Relaxed structures: F-43m AlAs(110) on Fm-3m K2PtCl6(110)

3 cells of AlAs(110) on 1 of K2PtCl6(110), with [1-1-2] along [1-10]; the film is strained by −1.6% and −1.6% in the plane and +1.0% along its normal. The learned potential PET-MAD placed the film on the substrate, for up to three pairs of terminations. DFT then relaxed up to 6 Å on each side of the interface, with the rest of the substrate held and the rest of the film rigid, and the same atoms of each slab alone.

The interface (27 Al, 27 As, 36 Cl, 12 K and 6 Pt atoms), relaxed in r2SCAN+rVV10:
108
Lattice="6.8319 0 0 0 9.6618 0 0 0 51.84" pbc="T T F"
Cl 1.736 4.824 6.598
Cl 5.087 4.83 6.588
Cl 3.419 2.498 8.221
Pt 3.416 4.833 8.202
Cl 3.412 7.169 8.211
K 6.831 2.625 8.368
K 0 7.041 8.37
Cl 1.632 0.001 9.922
Cl 1.792 4.832 9.89
Cl 5.046 4.836 9.883
Cl 5.198 9.658 9.927
Pt 0 0.001 11.594
Cl 6.831 2.329 11.619
K 3.414 2.425 11.622
K 3.415 7.236 11.621
Cl 0.002 7.335 11.621
Cl 1.645 0 13.247
Cl 5.187 0 13.247
Cl 1.771 4.831 13.372
Cl 5.061 4.831 13.372
K 0 2.415 15.018
Cl 3.416 2.504 15.018
Pt 3.416 4.831 15.018
K 0 7.246 15.018
Cl 3.416 7.158 15.018
Cl 1.771 4.831 16.663
Cl 5.061 4.831 16.663
Cl 1.645 0 16.788
Cl 5.187 0 16.788
Pt 0 0 18.433
Cl 0 2.327 18.433
K 3.416 2.415 18.433
K 3.416 7.246 18.433
Cl 0 7.335 18.433
Cl 1.645 0 20.079
Cl 5.187 0 20.079
Cl 1.771 4.831 20.204
Cl 5.061 4.831 20.204
Cl 3.449 2.492 21.771
Pt 3.417 4.833 21.843
K 0.001 7.323 21.772
K 0.068 2.224 21.882
Cl 3.397 7.151 21.855
Cl 1.713 4.79 23.465
Cl 5.017 4.874 23.549
Cl 1.601 9.457 23.477
Cl 4.946 9.345 24.654
K 3.197 2.204 24.761
Cl 6.691 2.35 25.125
K 2.848 7.225 25.05
Pt 6.712 0.231 25.982
Cl 6.668 7.737 26.958
Cl 1.804 0.783 27.195
Cl 4.532 2.377 27.81
As 1.007 4.404 28.57
As 3.293 7.516 28.603
Al 5.553 8.247 28.857
Al 1.177 2.045 28.968
As 5.754 1.058 29.176
Al 3.135 5.226 29.282
Al 0.09 5.08 30.755
As 0.02 7.546 30.831
Al 2.361 8.269 30.751
As 2.268 1.054 30.913
As 4.602 4.315 30.965
Al 4.521 1.902 31.095
Al 1.175 1.893 32.934
As 1.136 4.329 32.883
As 3.405 7.553 32.885
Al 5.73 8.274 32.901
As 5.733 1.044 32.998
Al 3.441 5.127 32.957
As 2.293 1.084 34.951
Al 4.587 1.876 34.951
As 4.57 4.305 34.951
Al 0.032 5.097 34.951
As 0.015 7.526 34.951
Al 2.309 8.317 34.951
As 5.709 1.084 36.974
Al 1.171 1.876 36.975
As 1.154 4.305 36.974
Al 3.448 5.097 36.975
As 3.431 7.526 36.974
Al 5.725 8.317 36.975
As 2.293 1.084 38.998
Al 4.587 1.876 38.998
As 4.57 4.305 38.998
Al 0.032 5.097 38.998
As 0.015 7.526 38.998
Al 2.309 8.317 38.998
As 5.685 1.103 41.043
Al 1.156 1.889 40.995
As 1.13 4.324 41.043
Al 3.434 5.11 40.995
As 3.408 7.544 41.043
Al 5.711 8.331 40.995
As 2.298 1.084 43.01
As 4.575 4.304 43.01
As 0.021 7.525 43.01
Al 4.6 1.871 43.141
Al 0.046 5.092 43.141
Al 2.323 8.312 43.141
Al 0.811 2.135 44.591
Al 3.088 5.355 44.591
Al 5.365 8.576 44.591
As 5.556 1.194 45.297
As 1.002 4.415 45.297
As 3.279 7.636 45.297

The strained slab of F-43m AlAs(110) alone (27 Al and 27 As atoms), relaxed in r2SCAN+rVV10:
54
Lattice="6.8319 0 0 0 9.6618 0 0 0 30.24" pbc="T T F"
As 5.572 1.187 6.791
As 1.018 4.408 6.791
As 3.295 7.628 6.79
Al 0.839 2.119 7.48
Al 3.117 5.34 7.48
Al 5.394 8.559 7.48
Al 4.619 1.863 8.953
Al 0.065 5.084 8.953
Al 2.342 8.305 8.953
As 2.315 1.076 9.075
As 4.593 4.297 9.075
As 0.038 7.518 9.075
As 5.701 1.097 11.046
As 1.147 4.318 11.046
As 3.424 7.538 11.046
Al 1.177 1.882 11.095
Al 3.454 5.103 11.096
Al 5.731 8.323 11.095
As 2.309 1.081 13.095
Al 4.603 1.873 13.096
As 4.586 4.301 13.095
Al 0.048 5.093 13.096
As 0.032 7.522 13.095
Al 2.325 8.314 13.096
As 5.725 1.081 15.119
Al 1.187 1.873 15.119
As 1.17 4.301 15.119
Al 3.464 5.093 15.119
As 3.448 7.522 15.119
Al 5.741 8.314 15.119
As 2.309 1.081 17.143
Al 4.603 1.873 17.143
As 4.586 4.301 17.143
Al 0.048 5.093 17.143
As 0.032 7.522 17.143
Al 2.325 8.314 17.143
Al 1.173 1.886 19.139
Al 3.45 5.106 19.139
Al 5.727 8.327 19.139
As 5.701 1.099 19.188
As 1.147 4.32 19.188
As 3.424 7.541 19.188
As 2.314 1.08 21.154
As 4.591 4.301 21.154
As 0.037 7.521 21.154
Al 4.617 1.867 21.286
Al 0.062 5.088 21.286
Al 2.339 8.309 21.286
Al 0.827 2.131 22.735
Al 3.104 5.352 22.735
Al 5.382 8.572 22.735
As 5.572 1.191 23.442
As 1.018 4.412 23.442
As 3.295 7.632 23.442
